Relaxed point defects in GaAs (F-43m)

Each is one defect in a periodic cell, named by the atoms that it adds and removes. Nearby atoms may have rearranged, and its site needn't be the most stable one. Unless it was free, the lattice is the bulk crystal's, which may come from another functional.

S in place of one As atom (As63Ga64S, atomic moments summing to 0.6 μB), relaxed in r2SCAN:
128
Lattice="-11.3329 0 11.3329 0 11.3329 11.3329 -11.3329 11.3329 0" pbc="T T T"
Ga -2.836 2.832 0.005
Ga -5.666 5.667 0
Ga -5.667 2.833 2.836
Ga -8.5 5.667 2.831
Ga -2.829 5.66 2.836
Ga -5.673 8.504 2.83
Ga -8.494 11.318 2.837
Ga -11.347 14.153 2.858
As -4.246 4.247 4.25
As -7.084 7.086 4.245
As -9.929 9.925 4.239
As -12.757 12.741 4.25
Ga -8.498 2.833 5.664
Ga -11.331 5.667 5.667
Ga -5.667 5.665 5.663
Ga -14.166 8.503 5.667
Ga -8.497 8.502 5.66
Ga -16.996 11.333 5.672
Ga -11.339 11.336 5.671
Ga -5.67 11.328 5.66
Ga -14.165 14.161 5.67
Ga -8.506 14.171 5.671
Ga -11.334 16.995 5.669
As -7.082 4.247 7.084
As -9.918 7.085 7.083
As -4.249 7.083 7.077
As -12.749 9.918 7.085
As -7.082 9.916 7.08
As -15.584 12.751 7.079
As -9.919 12.75 7.083
As -12.753 15.585 7.079
Ga -11.329 2.835 8.497
Ga -14.165 5.667 8.501
Ga -8.492 5.663 8.5
Ga -2.833 5.667 8.498
Ga -17.002 8.503 8.5
Ga -11.334 8.499 8.5
Ga -5.663 8.496 8.496
Ga -14.171 11.336 8.495
Ga -8.499 11.331 8.497
Ga -2.83 11.325 8.502
Ga -16.993 14.162 8.498
Ga -11.337 14.17 8.498
Ga -5.668 14.166 8.501
Ga -8.504 17.003 8.497
Ga -11.333 19.83 8.503
As -9.915 4.241 9.924
As -12.746 7.08 9.918
As -7.081 7.083 9.917
As -15.582 9.918 9.915
As -9.917 9.918 9.914
As -4.248 9.915 9.917
As -18.415 12.744 9.908
As -12.75 12.75 9.913
As -7.084 12.748 9.915
As -15.585 15.584 9.913
As -9.917 15.584 9.914
As -12.75 18.419 9.915
Ga -11.328 5.666 11.334
Ga -14.165 8.5 11.329
Ga -8.498 8.501 11.33
Ga -16.994 11.34 11.324
Ga -11.334 11.334 11.331
Ga -5.668 11.33 11.332
Ga -19.802 14.157 11.318
Ga -14.166 14.169 11.328
Ga -8.499 14.167 11.331
Ga -16.993 16.998 11.33
Ga -11.336 16.999 11.328
Ga -14.163 19.828 11.332
Ga -8.505 19.827 11.328
Ga -11.338 22.641 11.331
As -12.737 4.239 12.747
As -15.581 7.085 12.746
As -9.916 7.086 12.749
As -18.428 9.929 12.732
As -12.75 9.918 12.748
As -4.253 12.748 12.749
As -15.583 12.753 12.746
As -9.917 12.752 12.747
As -12.75 15.584 12.747
As -7.083 15.584 12.749
As -9.919 18.416 12.747
As -7.084 9.917 12.75
S -21.251 12.735 12.755
As -18.421 15.583 12.752
As -15.586 18.421 12.751
As -12.749 21.254 12.76
Ga -8.5 5.672 14.166
Ga -11.333 8.502 14.166
Ga -14.167 11.335 14.163
Ga -8.501 11.334 14.165
Ga -2.844 11.333 14.172
Ga -16.992 14.174 14.162
Ga -11.333 14.167 14.164
Ga -14.168 17.001 14.161
Ga -17 19.831 14.168
Ga -11.337 19.823 14.165
As -12.747 7.082 15.581
As -15.584 9.918 15.578
As -9.914 9.917 15.583
As -7.082 12.747 15.583
As -18.428 12.762 15.569
As -12.749 12.75 15.581
As -21.248 15.579 15.573
As -15.582 15.587 15.584
As -9.916 15.584 15.582
As -18.418 18.417 15.581
As -12.752 18.414 15.584
As -15.588 21.249 15.584
Ga -14.165 8.499 16.997
Ga -11.331 11.333 16.997
Ga -14.163 14.167 16.998
Ga -17.003 17.001 16.999
Ga -19.83 19.831 17.001
As -12.746 9.918 18.416
As -15.583 12.754 18.414
As -9.915 12.75 18.417
As -18.418 15.584 18.417
As -12.749 15.585 18.417
As -21.249 18.421 18.411
As -15.583 18.418 18.416
As -18.417 21.25 18.413
Ga -8.496 11.333 19.826
As -18.417 18.416 21.249
As -12.738 12.756 21.261
As -15.581 15.582 21.251
As -21.243 21.258 21.253

S in place of one As atom (As26Ga27S, charge -1), loosely relaxed in HSE06:
54
Lattice="-8.4997 0 8.4997 0 8.4997 8.4997 -8.4997 8.4997 0" pbc="T T T"
Ga -8.344 8.609 0.452
As -4.257 4.245 4.216
As -7.117 7.116 4.166
As -9.895 9.877 4.169
Ga -2.81 2.814 5.606
Ga -5.689 5.693 5.605
Ga -8.492 8.509 5.647
Ga -2.789 8.512 5.727
Ga -8.496 14.207 5.721
As -7.09 4.247 7.051
As -9.911 7.082 7.063
As -4.265 7.063 7.056
As -12.749 9.904 7.05
As -7.086 9.92 7.081
As -9.95 12.746 7.062
Ga -5.556 2.939 8.458
Ga -2.917 5.602 8.512
Ga -8.487 5.669 8.491
Ga -11.321 8.512 8.488
Ga -5.66 8.489 8.485
Ga -8.516 11.351 8.483
As -10.01 15.507 9.809
As -9.896 4.228 9.893
As -12.762 7.102 9.888
As -7.079 7.08 9.922
As -9.917 9.926 9.921
As -4.237 9.905 9.897
As -7.096 12.77 9.896
As -12.766 12.737 9.969
S -15.198 10.294 10.16
Ga -11.324 5.672 11.318
Ga -8.504 8.498 11.34
Ga -5.678 11.326 11.289
Ga -8.58 14.187 11.268
Ga -11.333 16.918 11.278
Ga -14.098 8.552 11.367
Ga -11.327 11.33 11.37
Ga -16.947 11.384 11.367
Ga -14.183 14.163 11.372
As -7.082 9.92 12.745
As -9.921 7.082 12.76
As -12.713 9.918 12.813
As -9.889 12.745 12.766
As -15.593 12.778 12.814
As -12.759 15.593 12.768
Ga -8.542 11.27 14.199
Ga -14.147 11.354 14.195
Ga -11.344 14.148 14.161
Ga -14.222 16.958 14.187
As -12.733 12.755 15.63
As -15.687 15.671 15.648
As -9.808 9.792 15.671
Ga -11.279 11.268 16.945
Ga -14.218 14.213 16.941

S in place of one As atom (As26Ga27S, charge -3), relaxed in HSE06:
54
Lattice="-8.4997 0 8.4997 0 8.4997 8.4997 -8.4997 8.4997 0" pbc="T T T"
Ga -8.443 8.562 0.487
Ga -0.161 2.096 2.027
Ga -6.411 8.334 2.029
Ga -5.655 2.848 2.812
As -4.23 4.271 4.237
As -7.104 7.133 4.183
As -9.87 9.899 4.176
Ga -5.657 5.738 5.619
Ga -11.26 11.345 5.616
Ga -8.487 2.793 5.747
Ga -11.333 5.664 5.72
Ga -14.201 8.509 5.747
Ga -8.507 8.496 5.657
As -7.044 4.282 7.09
As -9.899 7.097 7.12
As -4.215 7.125 7.057
As -7.066 9.936 7.057
As -12.707 9.952 7.086
As -9.878 12.788 7.06
Ga -11.301 2.859 8.462
Ga -14.136 5.708 8.467
Ga -8.495 5.656 8.541
Ga -2.813 5.692 8.475
Ga -11.337 8.502 8.545
Ga -5.67 8.503 8.492
Ga -8.495 11.335 8.493
Ga -14.005 11.487 8.506
As -9.893 4.217 9.945
As -4.224 9.91 9.915
As -7.088 12.782 9.916
As -12.78 7.115 9.954
As -7.056 7.077 9.952
As -9.913 9.942 9.952
As -12.643 12.853 9.981
As -9.993 15.506 9.981
S -14.783 10.712 10.518
Ga -11.283 5.714 11.343
Ga -8.508 8.485 11.36
Ga -11.383 11.28 11.447
Ga -14.219 14.103 11.448
Ga -8.547 14.128 11.406
Ga -11.377 16.951 11.404
As -12.807 9.791 12.716
As -15.709 12.684 12.724
As -9.895 7.097 12.834
As -7.066 9.93 12.76
As -9.918 12.701 12.833
As -12.798 15.575 12.831
Ga -14.132 11.362 14.056
Ga -11.293 8.649 14.183
Ga -16.851 14.203 14.189
As -12.772 12.731 15.582
As -9.804 9.842 15.709
As -15.653 15.701 15.71

S in place of one As atom (As26Ga27S, charge -2, atomic moments summing to 0.6 μB), relaxed in HSE06:
54
Lattice="-8.4997 0 8.4997 0 8.4997 8.4997 -8.4997 8.4997 0" pbc="T T T"
Ga -8.429 8.564 0.466
Ga -0.134 2.159 2.121
Ga -6.353 8.362 2.112
As -4.238 4.261 4.23
As -7.131 7.118 4.169
As -9.885 9.865 4.168
Ga -2.756 2.856 5.604
Ga -5.643 5.744 5.604
Ga -11.335 5.662 5.714
Ga -8.499 8.499 5.663
Ga -8.48 2.799 5.753
Ga -14.2 8.514 5.753
As -7.064 9.938 7.049
As -7.041 4.297 7.08
As -9.903 7.096 7.115
As -4.222 7.124 7.059
As -12.699 9.953 7.078
As -9.881 12.78 7.062
Ga -11.322 2.858 8.463
Ga -5.489 3.007 8.489
Ga -14.136 5.685 8.469
Ga -8.484 5.667 8.533
Ga -2.821 5.686 8.47
Ga -11.329 8.514 8.538
Ga -5.677 8.505 8.489
Ga -8.493 11.329 8.49
As -9.896 4.218 9.921
As -12.779 7.113 9.932
As -7.056 7.081 9.95
As -4.236 9.909 9.912
As -7.09 12.77 9.914
As -9.911 9.943 9.95
As -12.644 12.852 9.989
As -9.993 15.51 9.961
S -14.789 10.708 10.532
Ga -5.668 11.334 11.314
Ga -11.294 5.704 11.359
Ga -8.503 8.491 11.354
Ga -11.374 11.278 11.444
Ga -14.221 14.115 11.442
Ga -8.566 14.108 11.385
Ga -11.398 16.933 11.383
As -12.786 9.788 12.726
As -15.711 12.703 12.727
As -9.893 7.101 12.819
As -7.072 9.925 12.771
As -9.92 12.697 12.836
As -12.804 15.573 12.835
Ga -14.14 11.353 14.045
Ga -11.285 8.623 14.197
Ga -16.879 14.205 14.198
As -12.775 12.727 15.569
As -9.8 9.856 15.731
As -15.642 15.69 15.725

Ge in place of one Ga atom (As27Ga26Ge, charge -1), relaxed in r2SCAN:
54
Lattice="-8.4997 0 8.4997 0 8.4997 8.4997 -8.4997 8.4997 0" pbc="T T T"
Ga -5.645 2.856 2.841
Ga -8.478 5.674 2.87
Ga -11.33 8.528 2.875
As -7.053 7.115 4.242
As -9.881 9.95 4.242
As -4.227 4.272 4.265
Ga -8.45 2.876 5.68
Ga -11.329 5.673 5.683
Ga -5.664 5.691 5.677
Ga -8.496 8.503 5.658
Ga -14.12 8.558 5.683
Ga -11.303 11.34 5.679
As -7.04 4.257 7.114
As -9.906 7.091 7.097
As -4.229 7.088 7.085
As -7.075 9.924 7.085
As -12.735 9.963 7.115
As -9.906 12.77 7.089
Ge -0.848 7.657 7.686
Ga -11.318 2.851 8.528
Ga -14.151 5.689 8.53
Ga -8.495 5.657 8.507
Ga -11.337 8.504 8.508
Ga -5.658 8.493 8.493
Ga -8.503 11.341 8.496
Ga -14.236 11.259 8.602
Ga -11.369 14.128 8.556
As -15.732 9.767 9.746
As -9.888 4.242 9.949
As -7.072 7.085 9.926
As -9.91 9.926 9.928
As -4.245 9.918 9.925
As -12.788 12.712 9.934
As -7.081 12.759 9.926
As -12.752 7.112 9.951
As -9.97 15.539 10.012
Ga -11.31 5.688 11.329
Ga -8.49 8.505 11.338
Ga -14.242 8.61 11.252
Ga -16.887 11.26 11.256
Ga -11.338 11.337 11.347
Ga -14.159 14.162 11.351
As -12.774 9.919 12.725
As -15.584 12.735 12.73
As -9.902 7.098 12.758
As -7.064 9.935 12.754
As -9.906 12.749 12.768
As -12.752 15.599 12.772
Ga -11.338 8.565 14.15
Ga -14.16 11.344 14.157
Ga -16.935 14.174 14.163
As -9.894 9.993 15.577
As -12.754 12.751 15.597
As -15.508 15.626 15.589

Ge in place of one Ga atom (As27Ga26Ge, charge -3), loosely relaxed in r2SCAN:
54
Lattice="-8.4997 0 8.4997 0 8.4997 8.4997 -8.4997 8.4997 0" pbc="T T T"
Ga -0.025 2.833 2.817
Ga -2.86 5.642 2.843
Ga -5.669 8.48 2.825
As -7.113 7.056 4.206
As -9.945 9.894 4.201
As -4.272 4.222 4.26
Ga -8.515 8.491 5.621
Ga -5.714 5.66 5.67
Ga -2.918 8.479 5.715
Ga -11.31 11.291 5.678
Ga -8.545 14.119 5.696
As -7.082 4.232 7.101
As -4.3 7.032 7.094
As -9.929 7.075 7.073
As -12.76 9.933 7.089
As -7.104 9.907 7.072
As -9.958 12.727 7.091
Ge -7.421 1.019 7.685
Ga -8.508 5.651 8.495
Ga -11.347 8.505 8.491
Ga -5.68 8.49 8.503
Ga -8.511 11.339 8.504
Ga -2.841 11.27 8.456
Ga -5.714 14.167 8.471
Ga -14.058 11.439 8.575
Ga -11.25 14.259 8.564
As -9.767 15.737 9.764
As -9.956 4.239 9.887
As -12.759 7.057 9.893
As -7.113 7.08 9.936
As -9.924 9.904 9.933
As -4.264 9.896 9.935
As -7.105 12.752 9.94
As -15.486 10.012 9.976
As -12.661 12.837 9.97
Ga -5.694 11.309 11.343
Ga -8.624 14.21 11.267
Ga -11.289 16.888 11.256
Ga -8.533 8.48 11.38
Ga -11.317 11.339 11.378
Ga -14.166 14.186 11.367
As -12.762 9.892 12.743
As -15.618 12.755 12.737
As -9.97 7.058 12.768
As -7.104 9.894 12.762
As -9.871 12.716 12.793
As -12.761 15.617 12.775
Ga -14.181 11.336 14.142
Ga -11.347 14.143 14.14
Ga -8.548 11.225 14.287
Ga -14.233 16.951 14.256
As -12.761 12.743 15.586
As -15.697 15.55 15.624
As -9.943 9.752 15.658

Ge in place of one Ga atom (As27Ga26Ge, charge -2, atomic moments summing to 0.6 μB), relaxed in r2SCAN:
54
Lattice="-8.4997 0 8.4997 0 8.4997 8.4997 -8.4997 8.4997 0" pbc="T T T"
Ga -0.024 2.834 2.849
Ga -2.859 5.641 2.843
Ga -5.664 8.474 2.855
As -7.117 7.053 4.224
As -9.949 9.89 4.221
As -4.278 4.225 4.263
Ga -8.511 8.495 5.639
Ga -5.709 5.661 5.677
Ga -2.895 8.456 5.694
Ga -11.329 11.301 5.678
Ga -5.674 11.33 5.662
Ga -8.544 14.123 5.69
As -7.09 4.227 7.096
As -4.282 7.034 7.101
As -9.928 7.075 7.078
As -12.771 9.922 7.09
As -7.099 9.908 7.083
As -9.962 12.734 7.099
Ge -7.527 0.956 7.697
Ga -8.503 5.654 8.495
Ga -11.346 8.506 8.491
Ga -5.67 8.492 8.503
Ga -8.51 11.342 8.503
Ga -2.839 11.292 8.49
Ga -5.695 14.16 8.494
Ga -14.093 11.408 8.573
Ga -11.254 14.252 8.583
As -9.767 15.74 9.755
As -9.937 4.24 9.908
As -12.755 7.068 9.91
As -7.101 7.077 9.93
As -9.925 9.909 9.927
As -4.255 9.893 9.939
As -7.108 12.756 9.94
As -15.505 9.987 10.006
As -12.685 12.816 9.953
Ga -5.694 11.31 11.332
Ga -8.618 14.226 11.257
Ga -11.278 16.887 11.253
Ga -8.522 8.487 11.357
Ga -11.329 11.337 11.361
Ga -14.166 14.175 11.356
As -9.95 7.056 12.758
As -12.752 9.896 12.758
As -7.103 9.9 12.759
As -9.898 12.744 12.757
As -15.604 12.753 12.755
As -12.748 15.6 12.752
Ga -11.346 14.151 14.147
Ga -8.566 11.281 14.218
Ga -14.204 16.941 14.205
As -9.959 9.809 15.625
As -12.751 12.745 15.59
As -15.658 15.539 15.612

Ge in place of one Ga atom (As64Ga63Ge, charge +1), relaxed in r2SCAN:
128
Lattice="-11.3329 0 11.3329 0 11.3329 11.3329 -11.3329 11.3329 0" pbc="T T T"
Ga -2.847 2.849 0.029
Ga -5.667 5.668 0.009
Ga -8.485 8.486 0.033
Ga -2.843 0.028 2.846
Ga -5.67 2.838 2.841
Ga -0.027 2.847 2.847
Ga -8.49 5.658 2.843
Ga -2.838 5.671 2.841
Ga -11.301 8.487 2.847
Ga -5.659 8.491 2.842
Ga -8.485 11.302 2.848
As -4.249 4.25 4.253
As -7.08 7.081 4.255
As -9.913 9.915 4.265
As -12.747 12.75 4.263
Ga -5.666 0.006 5.668
Ga -8.492 2.838 5.663
Ga -2.838 2.837 5.673
Ga -11.324 5.667 5.666
Ga -5.665 5.664 5.67
Ga -0.007 5.667 5.669
Ga -14.164 8.502 5.669
Ga -8.492 8.492 5.675
Ga -2.839 8.492 5.663
Ga -11.331 11.332 5.681
Ga -5.666 11.324 5.667
Ga -8.501 14.166 5.671
As -7.081 4.25 7.085
As -9.916 7.085 7.087
As -4.25 7.081 7.085
As -12.75 9.915 7.086
As -7.084 9.917 7.087
As -15.58 12.749 7.086
As -9.913 12.752 7.087
As -12.747 15.58 7.087
Ga -8.488 0.028 8.49
Ga -11.306 2.847 8.487
Ga -5.661 2.837 8.496
Ga -14.166 5.672 8.5
Ga -8.494 5.671 8.496
Ga -2.838 5.659 8.495
Ga -16.997 8.501 8.501
Ga -11.331 8.502 8.503
Ga -5.671 8.493 8.495
Ga -0.03 8.488 8.49
Ga -14.164 11.334 8.503
Ga -8.501 11.331 8.503
Ga -2.846 11.304 8.487
Ga -11.333 14.163 8.503
Ga -5.67 14.166 8.501
Ga -8.501 16.996 8.502
As -9.917 4.262 9.918
As -12.752 7.087 9.915
As -7.085 7.085 9.918
As -15.58 9.915 9.916
As -9.916 9.918 9.918
As -4.262 9.917 9.916
As -18.403 12.749 9.919
As -12.748 12.749 9.918
As -7.084 12.752 9.915
As -15.579 15.58 9.918
As -9.913 15.58 9.917
As -12.749 18.401 9.917
Ge -11.333 0.003 11.332
Ga -8.488 2.845 11.306
Ga -11.333 5.681 11.333
Ga -5.665 5.667 11.326
Ga -14.164 8.502 11.335
Ga -8.501 8.502 11.332
Ga -2.843 8.488 11.303
Ga -16.986 11.332 11.335
Ga -11.332 11.333 11.334
Ga -5.679 11.333 11.334
Ga -14.163 14.163 11.333
Ga -8.5 14.163 11.336
Ga -11.33 16.985 11.336
As -12.748 4.262 12.75
As -15.579 7.085 12.751
As -9.914 7.087 12.752
As -18.401 9.915 12.754
As -12.748 9.917 12.75
As -7.085 9.916 12.752
As -9.916 12.749 12.75
As -21.243 12.752 12.757
As -15.579 12.751 12.753
As -4.26 12.75 12.75
As -18.417 15.582 12.753
As -12.749 15.579 12.753
As -7.083 15.58 12.751
As -15.577 18.421 12.751
As -9.913 18.402 12.754
As -12.749 21.245 12.753
Ga -8.5 5.67 14.165
Ga -11.334 8.502 14.166
Ga -5.668 8.502 14.165
Ga -14.163 11.331 14.165
Ga -8.5 11.335 14.166
Ga -16.995 14.165 14.164
Ga -11.33 14.163 14.166
Ga -14.164 16.997 14.164
As -12.748 7.085 15.582
As -15.579 9.916 15.582
As -9.914 9.915 15.582
As -7.083 12.75 15.583
As -18.417 12.755 15.582
As -12.751 12.752 15.581
As -21.245 15.583 15.583
As -15.583 15.585 15.583
As -9.915 15.58 15.583
As -18.415 18.418 15.584
As -12.752 18.42 15.579
As -15.579 21.248 15.58
Ga -8.5 8.501 16.998
Ga -11.332 11.333 16.987
Ga -14.165 14.166 16.995
Ga -17 17 16.998
As -12.75 9.916 18.404
As -15.58 12.754 18.419
As -9.916 12.75 18.406
As -18.415 15.586 18.416
As -12.753 15.583 18.417
As -21.246 18.421 18.422
As -15.584 18.417 18.414
As -18.42 21.248 18.421
As -12.756 12.755 21.245
As -15.582 15.584 21.246
As -18.419 18.42 21.247
As -21.246 21.244 21.251

Ge in place of one Ga atom (As64Ga63Ge, atomic moments summing to 0.6 μB), relaxed in r2SCAN:
128
Lattice="-11.3329 0 11.3329 0 11.3329 11.3329 -11.3329 11.3329 0" pbc="T T T"
Ga -2.835 2.835 0.023
Ga -5.665 5.662 0.002
Ge -11.318 11.298 0.019
Ga -0.01 2.85 2.848
Ga -2.868 0.002 2.865
As -4.25 4.249 4.243
As -7.085 7.085 4.242
As -9.92 9.918 4.247
As -12.757 12.754 4.253
Ga -2.838 2.838 5.67
Ga -11.332 5.662 5.671
Ga -5.667 5.666 5.657
Ga -14.168 8.501 5.671
Ga -8.499 8.5 5.66
Ga -11.336 11.335 5.664
Ga -5.663 11.329 5.671
Ga -8.502 14.168 5.672
Ga -11.33 16.997 5.671
As -7.082 4.251 7.075
As -9.913 7.085 7.08
As -4.25 7.082 7.076
As -12.749 9.92 7.084
As -7.084 9.914 7.083
As -9.92 12.749 7.084
As -15.586 12.752 7.081
As -12.753 15.588 7.084
Ga -8.47 0.007 8.47
Ga -11.315 2.838 8.499
Ga -5.662 2.839 8.495
Ga -14.165 5.662 8.505
Ga -8.492 5.672 8.492
Ga -2.834 5.671 8.499
Ga -17.003 8.501 8.502
Ga -11.332 8.5 8.496
Ga -5.667 8.495 8.495
Ga -14.168 11.337 8.497
Ga -8.5 11.333 8.498
Ga -2.831 11.318 8.505
Ga -11.336 14.169 8.498
Ga -5.663 14.165 8.506
Ga -8.501 17.002 8.503
As -9.909 4.261 9.915
As -12.748 7.084 9.915
As -7.08 7.084 9.916
As -15.583 9.919 9.914
As -9.915 9.916 9.914
As -4.255 9.912 9.921
As -12.748 12.749 9.915
As -7.084 12.749 9.917
As -18.412 12.754 9.913
As -15.581 15.587 9.913
As -9.918 15.584 9.916
As -12.75 18.424 9.921
Ga -8.477 2.858 11.324
Ga -11.33 5.672 11.333
Ga -19.824 8.497 11.33
Ga -14.166 8.502 11.33
Ga -8.499 8.499 11.331
Ga -2.859 8.48 11.34
Ga -16.995 11.338 11.33
Ga -11.332 11.332 11.332
Ga -5.671 11.331 11.336
Ga -14.165 14.168 11.328
Ga -8.502 14.166 11.333
Ga -16.997 16.996 11.335
Ga -11.336 16.999 11.332
As -15.584 7.089 12.747
As -18.418 9.924 12.744
As -12.75 9.917 12.75
As -15.58 12.753 12.749
As -9.918 12.75 12.749
As -12.751 15.582 12.75
As -7.089 15.586 12.75
As -9.926 18.428 12.744
As -12.749 4.261 12.755
As -9.915 7.086 12.752
As -7.087 9.916 12.753
As -4.257 12.748 12.756
As -21.223 12.805 12.771
As -18.41 15.591 12.757
As -15.597 18.405 12.758
As -12.827 21.22 12.81
Ga -14.169 5.676 14.168
Ga -8.5 5.669 14.171
Ga -17.002 8.504 14.162
Ga -11.333 8.501 14.168
Ga -5.67 8.501 14.172
Ga -19.827 11.335 14.172
Ga -14.165 11.335 14.167
Ga -8.502 11.335 14.169
Ga -16.995 14.168 14.17
Ga -11.333 14.166 14.167
Ga -5.675 14.167 14.166
Ga -14.167 16.996 14.171
Ga -8.507 17.005 14.159
Ga -11.345 19.824 14.18
As -12.747 7.084 15.586
As -15.582 9.918 15.582
As -9.914 9.915 15.587
As -7.082 12.748 15.585
As -18.412 12.753 15.59
As -12.751 12.753 15.586
As -21.249 15.586 15.586
As -15.584 15.584 15.592
As -9.916 15.586 15.58
As -18.416 18.415 15.587
As -12.753 18.408 15.595
As -15.594 21.246 15.596
Ga -14.166 8.5 16.996
Ga -11.331 11.334 16.996
Ga -14.165 14.166 17.008
Ga -8.499 14.168 16.991
Ga -17 17.002 17.01
Ga -19.832 19.832 17.006
Ga -16.999 22.659 17.003
As -12.745 9.916 18.415
As -15.579 12.747 18.425
As -9.913 12.751 18.413
As -18.415 15.581 18.424
As -12.746 15.58 18.425
As -21.249 18.411 18.413
As -15.579 18.417 18.425
As -18.406 21.247 18.408
Ga -11.331 8.49 19.821
As -12.754 12.771 21.248
As -21.193 21.231 21.185
As -15.576 15.577 21.257
As -18.411 18.412 21.253

Ge in place of one Ga atom (As27Ga26Ge, charge +1), relaxed in HSE06:
54
Lattice="-8.4997 0 8.4997 0 8.4997 8.4997 -8.4997 8.4997 0" pbc="T T T"
Ga -2.857 2.841 0.022
Ga -5.662 5.643 0.025
Ga -2.851 0.023 2.834
Ga -0.042 2.836 2.834
Ga -8.476 5.648 2.834
Ga -2.844 5.658 2.837
Ga -5.668 8.46 2.833
As -4.256 4.242 4.25
As -7.092 7.075 4.254
As -9.925 9.908 4.253
Ga -5.663 0.017 5.646
Ga -8.484 2.84 5.644
Ga -0.033 5.645 5.648
Ga -2.855 8.47 5.646
Ga -2.844 2.826 5.664
Ga -5.671 5.657 5.662
Ga -8.509 8.492 5.667
Ga -5.682 11.32 5.658
As -7.098 4.253 7.077
As -9.928 7.075 7.073
As -4.264 7.08 7.078
As -12.752 9.903 7.079
As -7.09 9.908 7.075
As -9.92 12.732 7.08
Ga -5.671 2.834 8.464
Ga -8.511 5.67 8.493
Ga -2.849 5.65 8.466
Ga -11.333 8.49 8.494
Ga -5.682 8.493 8.492
Ge -0.009 8.492 8.484
Ga -8.506 11.314 8.494
As -9.929 4.255 9.908
As -12.748 7.073 9.909
As -7.093 7.078 9.907
As -15.597 9.906 9.909
As -9.925 9.908 9.909
As -4.269 9.911 9.909
As -12.76 12.742 9.905
As -7.089 12.727 9.911
As -9.921 15.578 9.91
Ga -5.679 5.661 11.315
Ga -8.509 8.491 11.318
Ga -11.343 11.324 11.315
Ga -5.669 11.327 11.338
As -9.922 7.078 12.739
As -12.764 9.914 12.734
As -7.095 9.906 12.735
As -15.586 12.738 12.735
As -9.932 12.746 12.734
As -12.757 15.57 12.734
Ga -11.339 14.165 14.156
As -9.931 9.917 15.573
As -12.759 12.743 15.563
As -15.584 15.568 15.574

Ge in place of one Ga atom (As27Ga26Ge, charge -1), relaxed in HSE06:
54
Lattice="-8.4997 0 8.4997 0 8.4997 8.4997 -8.4997 8.4997 0" pbc="T T T"
Ga -2.818 2.85 0.03
Ga -5.648 2.853 2.837
Ga -8.477 5.674 2.871
Ga -11.33 8.529 2.875
As -7.053 7.113 4.245
As -9.884 9.95 4.245
As -4.233 4.267 4.262
Ga -8.447 2.875 5.682
Ga -11.328 5.673 5.685
Ga -5.655 5.695 5.68
Ga -8.497 8.502 5.661
Ga -14.123 8.559 5.685
Ga -11.302 11.348 5.681
As -7.037 4.262 7.11
As -9.907 7.091 7.097
As -4.22 7.094 7.09
As -7.076 9.923 7.086
As -12.732 9.965 7.112
As -9.903 12.778 7.094
Ge -0.847 7.658 7.689
Ga -14.153 5.689 8.531
Ga -8.496 5.658 8.507
Ga -11.337 8.504 8.507
Ga -5.658 8.492 8.493
Ga -8.504 11.34 8.495
Ga -14.239 11.257 8.603
Ga -11.369 14.129 8.558
As -15.749 9.748 9.724
As -7.074 7.086 9.923
As -9.91 9.924 9.925
As -4.245 9.916 9.922
As -12.791 12.709 9.939
As -7.084 12.758 9.923
As -9.89 4.244 9.951
As -12.751 7.11 9.951
As -9.967 15.541 10.009
Ga -14.247 8.612 11.25
Ga -11.311 5.688 11.338
Ga -8.492 8.504 11.337
Ga -16.884 11.254 11.253
Ga -11.332 11.339 11.348
Ga -14.158 14.169 11.352
As -12.776 9.924 12.72
As -15.578 12.732 12.725
As -9.898 7.101 12.763
As -7.066 9.933 12.751
As -9.903 12.75 12.771
As -12.749 15.601 12.775
Ga -11.338 8.566 14.149
Ga -14.16 11.344 14.162
Ga -16.935 14.17 14.16
As -9.891 9.989 15.58
As -12.752 12.753 15.599
As -15.514 15.626 15.59

Ge in place of one Ga atom (As27Ga26Ge, charge -3), relaxed in HSE06:
54
Lattice="-8.4997 0 8.4997 0 8.4997 8.4997 -8.4997 8.4997 0" pbc="T T T"
Ga -0.028 2.831 2.814
Ga -2.857 5.646 2.836
Ga -5.673 8.475 2.82
As -7.108 7.055 4.214
As -9.942 9.899 4.207
As -4.263 4.229 4.258
Ga -8.512 8.493 5.625
Ga -5.713 5.653 5.674
Ga -2.926 8.481 5.714
Ga -11.313 11.293 5.68
Ga -8.545 14.117 5.697
As -7.084 4.223 7.104
As -4.305 7.032 7.089
As -9.925 7.078 7.074
As -12.765 9.936 7.091
As -7.102 9.908 7.074
As -9.956 12.724 7.087
Ge -7.418 1.023 7.685
Ga -2.835 11.261 8.449
Ga -8.506 5.65 8.496
Ga -11.348 8.509 8.489
Ga -5.678 8.492 8.502
Ga -8.509 11.34 8.503
Ga -5.722 14.174 8.467
Ga -14.053 11.443 8.578
Ga -11.249 14.262 8.559
As -9.754 15.749 9.741
As -9.956 4.235 9.88
As -12.76 7.059 9.886
As -7.113 7.084 9.935
As -9.921 9.903 9.931
As -4.259 9.898 9.936
As -7.103 12.755 9.941
As -15.486 10.012 9.971
As -12.654 12.845 9.979
Ga -8.627 14.22 11.266
Ga -11.279 16.885 11.255
Ga -8.534 8.479 11.383
Ga -11.321 11.33 11.379
Ga -5.692 11.31 11.35
Ga -14.175 14.183 11.37
As -12.775 9.886 12.739
As -15.624 12.744 12.739
As -9.973 7.058 12.773
As -7.104 9.891 12.771
As -9.876 12.719 12.786
As -12.758 15.614 12.768
Ga -14.181 11.333 14.144
Ga -11.348 14.144 14.146
Ga -8.555 11.226 14.29
Ga -14.228 16.947 14.262
As -12.766 12.738 15.59
As -15.714 15.562 15.629
As -9.932 9.733 15.659
